Relaxed crystal structures

Ta30N49 (Cm), relaxed in r2SCAN:
{"group": "Cm", "cell": {"a": 10.237, "b": 19.351, "c": 10.306, "beta": 89.92}, "sites": [["Ta", "2a", 0.197, 0, 0.25], ["Ta", "4b", 0.203, 0.1994, 0.248], ["Ta", "4b", 0.201, 0.4003, 0.2481], ["Ta", "2a", 0.8072, 0, 0.7468], ["Ta", "4b", 0.8083, 0.2002, 0.748], ["Ta", "4b", 0.8095, 0.4005, 0.7485], ["Ta", "2a", 0.1385, 0, 0.5588], ["Ta", "4b", 0.1388, 0.1994, 0.5576], ["Ta", "4b", 0.1403, 0.3994, 0.5585], ["Ta", "2a", 0.137, 0, 0.9336], ["Ta", "4b", 0.1397, 0.2001, 0.9368], ["Ta", "4b", 0.1379, 0.4007, 0.9389], ["Ta", "2a", 0.8694, 0, 0.4383], ["Ta", "4b", 0.8714, 0.2005, 0.4372], ["Ta", "4b", 0.8726, 0.4008, 0.4393], ["Ta", "2a", 0.8728, 0, 0.0585], ["Ta", "4b", 0.8731, 0.198, 0.0583], ["Ta", "4b", 0.8689, 0.3965, 0.0583], ["N", "2a", 0.7696, 0, 0.2483], ["N", "4b", 0.767, 0.2003, 0.2466], ["N", "4b", 0.7703, 0.4029, 0.2411], ["N", "2a", 0.2404, 0, 0.7482], ["N", "4b", 0.2424, 0.1993, 0.7495], ["N", "4b", 0.242, 0.3997, 0.7477], ["N", "2a", 0.0552, 0, 0.1154], ["N", "4b", 0.0539, 0.1979, 0.1161], ["N", "4b", 0.0511, 0.4033, 0.1168], ["N", "2a", 0.0515, 0, 0.3796], ["N", "4b", 0.053, 0.1994, 0.3785], ["N", "4b", 0.0527, 0.4003, 0.3796], ["N", "2a", 0.9575, 0, 0.6168], ["N", "4b", 0.958, 0.2005, 0.616], ["N", "4b", 0.9584, 0.3998, 0.6167], ["N", "2a", 0.9576, 0, 0.8789], ["N", "4b", 0.9593, 0.1992, 0.8787], ["N", "4b", 0.9583, 0.4022, 0.879], ["N", "4b", 0.318, 0.2003, 0.0713], ["N", "4b", 0.3137, 0.4005, 0.0719], ["N", "2a", 0.3126, 0, 0.425], ["N", "4b", 0.3138, 0.1989, 0.4217], ["N", "4b", 0.3131, 0.3995, 0.4239], ["N", "2a", 0.6973, 0, 0.5716], ["N", "4b", 0.6981, 0.2008, 0.5718], ["N", "4b", 0.6974, 0.4002, 0.5726], ["N", "2a", 0.6983, 0, 0.9241], ["N", "4b", 0.6973, 0.2, 0.9256], ["N", "4b", 0.7011, 0.4015, 0.9292]]}

Ta8N9 (P63/mcm), relaxed in r2SCAN:
{"group": "P6_3/mcm", "cell": {"a": 5.154, "c": 16.113}, "sites": [["Ta", "4d", "1/3", "2/3", 0], ["Ta", "12k", 0.3291, 0, 0.1606], ["N", "12k", 0.6632, 0, 0.0785], ["N", "6g", 0.6623, 0, 0.25]]}

Ta5N6 (P6322), relaxed in r2SCAN:
{"group": "P6_322", "cell": {"a": 5.179, "c": 10.412}, "sites": [["Ta", "2b", 0, 0, 0.25], ["Ta", "2c", "1/3", "2/3", 0.25], ["Ta", "6g", 0.3392, 0, 0], ["N", "12i", 0.6692, 0.9974, 0.1282]]}
